Relaxed structures: Pnma Sn2S3(001) on Fm-3m BaF2(111)

2 cells of Sn2S3(001) on 4 of BaF2(111), with [010] along [1-21]; the film is strained by +0.4% and −2.8% in the plane and +1.3% along its normal. The learned potential PET-MAD placed the film on the substrate, for up to three pairs of terminations. DFT then relaxed up to 6 Å on each side of the interface, with the rest of the substrate held and the rest of the film rigid, and the same atoms of each slab alone.

The interface (24 Ba, 48 F, 48 S and 32 Sn atoms), relaxed in r2SCAN+rVV10:
152
Lattice="0 7.5386 0 -8.7048 0 0 0 0 64" pbc="T T F"
F -6.528 3.768 7.455
F -2.176 3.768 7.455
F -4.352 7.537 7.455
F 0 7.537 7.455
Ba -6.532 1.251 8.28
Ba -2.179 1.251 8.28
Ba -4.355 5.02 8.28
Ba -0.003 5.02 8.28
F -4.353 2.509 9.187
F -0.001 2.509 9.187
F -6.529 6.278 9.187
F -2.177 6.278 9.187
F -6.528 1.258 10.924
F -2.175 1.258 10.924
F -4.352 5.028 10.924
F 0.001 5.028 10.924
Ba -4.357 2.512 11.834
Ba -0.004 2.512 11.834
Ba -6.533 6.282 11.834
Ba -2.181 6.282 11.834
F -4.352 0 12.735
F 0 0 12.735
F -6.529 3.769 12.735
F -2.176 3.769 12.735
F -4.352 2.513 14.511
F 0 2.513 14.511
F -6.529 6.282 14.511
F -2.176 6.282 14.511
Ba -4.352 0 15.4
Ba 0 0 15.4
Ba -6.529 3.769 15.4
Ba -2.176 3.769 15.4
F -6.529 1.256 16.288
F -2.176 1.256 16.288
F -4.352 5.026 16.288
F 0 5.026 16.288
F -4.352 0 18.065
F 0 0 18.065
F -6.529 3.769 18.065
F -2.176 3.769 18.065
Ba -6.529 1.256 18.954
Ba -2.176 1.256 18.954
Ba -4.352 5.026 18.954
Ba 0 5.026 18.954
F -4.352 2.513 19.842
F 0 2.513 19.842
F -6.529 6.282 19.842
F -2.176 6.282 19.842
F -6.529 1.256 21.619
F -2.176 1.256 21.619
F -4.352 5.026 21.619
F 0 5.026 21.619
Ba -4.35 2.523 22.513
Ba -0.001 2.498 22.516
Ba -6.535 6.283 22.516
Ba -2.172 6.276 22.522
F -4.348 0.013 23.411
F -6.535 3.762 23.395
F -2.167 3.768 23.428
F -0.007 7.518 23.462
F -0.037 2.501 25.147
F -6.474 6.229 25.149
F -4.315 2.575 25.166
F -2.226 6.247 25.175
Ba -4.363 0.036 26.021
Ba -6.569 3.766 26.04
Ba -2.123 3.733 26.073
Ba -0.008 7.507 26.123
F -6.549 1.252 26.51
F -0.01 5.008 26.817
F -2.207 1.239 26.901
F -4.263 4.994 27.17
S -5.843 2.966 29.134
S -5.914 6.812 29.075
Sn -4.18 4.929 29.497
Sn -4.133 1.113 29.933
S -8.677 1.125 30.573
S -0.009 4.884 30.558
Sn -7.068 3.039 31.337
Sn -7.076 6.748 31.319
S -5.521 1.115 32.14
S -2.736 2.994 32.084
S -5.498 4.902 32.074
S -2.732 6.776 32.091
Sn -1.166 1.117 32.861
Sn -1.17 4.886 32.856
S -8.251 3.003 33.618
S -8.251 6.77 33.613
Sn -4.014 3.012 34.492
Sn -4.014 6.781 34.492
S -2.28 1.113 35.118
S -2.28 4.883 35.118
S -6.638 1.111 36.236
S -6.638 4.88 36.236
Sn -8.367 3.014 36.869
Sn -8.367 6.783 36.869
S -3.915 2.998 37.741
S -3.915 6.768 37.741
Sn -5.544 1.122 38.494
Sn -5.544 4.891 38.494
S -1.148 1.107 39.222
S -1.148 4.876 39.222
S -7.088 3.005 39.289
S -7.088 6.774 39.289
Sn -2.696 2.992 40.01
Sn -2.696 6.762 40.01
S -4.321 1.117 40.766
S -4.321 4.886 40.766
Sn -8.578 1.102 41.643
Sn -8.578 4.871 41.643
S -1.602 3 42.272
S -1.602 6.769 42.272
S -5.95 2.999 43.379
S -5.95 6.768 43.379
Sn -4.221 1.099 44.008
Sn -4.221 4.868 44.008
S -8.674 1.11 44.872
S -8.674 4.879 44.872
Sn -7.053 2.987 45.635
Sn -7.053 6.756 45.635
S -5.506 1.103 46.425
S -2.73 3.004 46.363
S -5.506 4.872 46.425
S -2.73 6.773 46.363
Sn -1.183 1.12 47.148
Sn -1.183 4.889 47.148
S -8.266 2.995 47.912
S -8.266 6.764 47.912
Sn -4.014 3.012 48.781
Sn -4.014 6.781 48.781
S -2.28 1.113 49.406
S -2.28 4.883 49.406
S -6.638 1.111 50.524
S -6.638 4.88 50.524
Sn -8.367 3.014 51.158
Sn -8.367 6.783 51.158
S -3.882 2.999 52.038
S -3.882 6.768 52.038
Sn -5.509 1.115 52.775
Sn -5.509 4.884 52.775
S -7.081 3 53.529
S -7.081 6.77 53.529
S -1.178 1.115 53.566
S -1.178 4.884 53.566
Sn -2.765 2.999 54.367
Sn -2.765 6.768 54.367
S -4.389 1.114 55.08
S -4.389 4.883 55.08
Sn -8.582 1.113 55.849
Sn -8.582 4.882 55.849
S -1.562 2.998 56.568
S -1.562 6.767 56.568

The strained slab of Pnma Sn2S3(001) alone (48 S and 32 Sn atoms), relaxed in r2SCAN+rVV10:
80
Lattice="0 7.5386 0 -8.7048 0 0 0 0 40.96" pbc="T T F"
S -5.926 2.991 6.722
S -5.926 6.76 6.721
Sn -4.243 1.107 7.444
Sn -4.243 4.876 7.444
S -0.045 1.107 8.22
S -0.045 4.876 8.22
Sn -7.122 2.991 8.926
Sn -7.122 6.761 8.926
S -5.54 1.107 9.735
S -5.54 4.875 9.734
S -2.752 2.991 9.755
S -2.752 6.761 9.755
Sn -1.178 1.107 10.52
Sn -1.178 4.876 10.52
S -8.25 2.991 11.256
S -8.249 6.76 11.255
Sn -4.024 3.002 12.15
Sn -4.024 6.771 12.15
S -2.29 1.103 12.776
S -2.29 4.873 12.776
S -6.649 1.101 13.894
S -6.649 4.87 13.894
Sn -8.377 3.004 14.527
Sn -8.377 6.773 14.527
S -3.925 2.988 15.399
S -3.925 6.757 15.399
Sn -5.554 1.112 16.153
Sn -5.554 4.881 16.153
S -1.159 1.096 16.881
S -7.098 2.995 16.947
S -1.159 4.866 16.881
S -7.098 6.764 16.947
Sn -2.706 2.982 17.669
Sn -2.706 6.752 17.669
S -4.331 1.107 18.424
S -4.331 4.876 18.424
Sn -8.588 1.092 19.301
Sn -8.588 4.861 19.301
S -1.612 2.99 19.93
S -1.612 6.759 19.93
S -5.96 2.989 21.037
S -5.96 6.758 21.037
Sn -4.231 1.089 21.666
Sn -4.231 4.858 21.666
S -8.684 1.1 22.53
S -8.684 4.869 22.53
Sn -7.063 2.977 23.294
Sn -7.063 6.746 23.294
S -2.74 2.994 24.021
S -2.74 6.763 24.021
S -5.516 1.093 24.083
S -5.516 4.862 24.083
Sn -1.194 1.11 24.807
Sn -1.194 4.879 24.807
S -8.277 2.985 25.57
S -8.277 6.754 25.57
Sn -4.024 3.002 26.439
Sn -4.024 6.771 26.439
S -2.29 1.103 27.064
S -2.29 4.873 27.064
S -6.649 1.101 28.183
S -6.649 4.87 28.183
Sn -8.377 3.004 28.816
Sn -8.377 6.773 28.816
S -3.892 2.989 29.697
S -3.892 6.758 29.697
Sn -5.519 1.105 30.433
Sn -5.519 4.874 30.433
S -1.188 1.105 31.224
S -7.091 2.99 31.187
S -1.188 4.874 31.224
S -7.091 6.759 31.187
Sn -2.775 2.989 32.025
Sn -2.775 6.758 32.025
S -4.399 1.104 32.738
S -4.399 4.873 32.738
Sn -8.592 1.103 33.507
Sn -8.592 4.872 33.507
S -1.572 2.988 34.227
S -1.572 6.757 34.227
